Computed properties of Mg3MnN2O (P4/mmm)

Mg3MnN2O was modelled from Ca3BeN2O (P4/mmm; itself a constructed crystal) by replacing Ca by Mg, then replacing Be by Mn.

r2SCAN: meta-GGA DFT (our DFT code), gave the structure
HSE06: hybrid DFT (our DFT code), relaxed for itself

Computing times, on virtual CPUs of a shared AMD EPYC server
Method | k-points | One run
r2SCAN (our DFT code) | 13×13×5 | 61 s on 1 CPU
r2SCAN+SOC (VASP) | 13×13×5 | not given
TM (VASP) | 13×13×5 | not given
r2SCAN (our DFT code, second run) | 13×13×5 | 43 s on 1 CPU
HSE06 (our DFT code) | 12×12×5 | 51 s on 12 CPUs
One run is the wall time to compute the 7-atom cell from scratch, at fixed geometry with those k-points, plus any analysis of its bands, orbitals and charges, which differs between methods.

A machine-learned potential finds that this structure, once disturbed, distorts and gains at least 45 meV per atom. r2SCAN tends to overstate a metal's moments. The formation energy's elemental references include antiferromagnetic fcc Mn. HSE06 tends to make a metal's bands too wide and its moments too large, so a GGA is often nearer to measurement. Bulk Mg3MnN2O was computed with parallel spins. At its relaxed geometry under PBEsol, the lower of two antiparallel starts ends within 15 meV per magnetic atom, so the true order is left open. That test may not hold for r2SCAN, which finds much larger moments.

data_Mg3MnN2O
_symmetry_space_group_name_H-M 'P4/mmm'
_symmetry_Int_Tables_number 123
_cell_length_a 3.06
_cell_length_b 3.06
_cell_length_c 8.164
_cell_angle_alpha 90
_cell_angle_beta 90
_cell_angle_gamma 90
loop_
_atom_site_label
_atom_site_fract_x
_atom_site_fract_y
_atom_site_fract_z
Mn1 0 0 0.5
N1 0 0 0.2738
O1 0.5 0.5 0
Mg1 0 0 0
Mg2 0.5 0.5 0.2515

Property | Method and value
Formation energy (eV/atom) | r2SCAN gives −1.294
Spin moment per atom (μB) | r2SCAN gives 0.45, HSE06 gives 0.63
Volume per atom (Å³) | r2SCAN gives 10.92
Bulk modulus (GPa) | r2SCAN gives 131

It has no band gap in r2SCAN, and the states at the Fermi level are mainly Mn d and N p. It has none in HSE06 either. The machine-learned potential CHGNet 0.3.0 disagrees on the bulk modulus, giving 94 GPa.

At 0 K, PBEsol in our DFT code finds no imaginary vibration at the zone centre, though the machine-learned potential CHGNet 0.3.0 finds it unstable, with imaginary vibration at the zone centre (down to 82i cm⁻¹).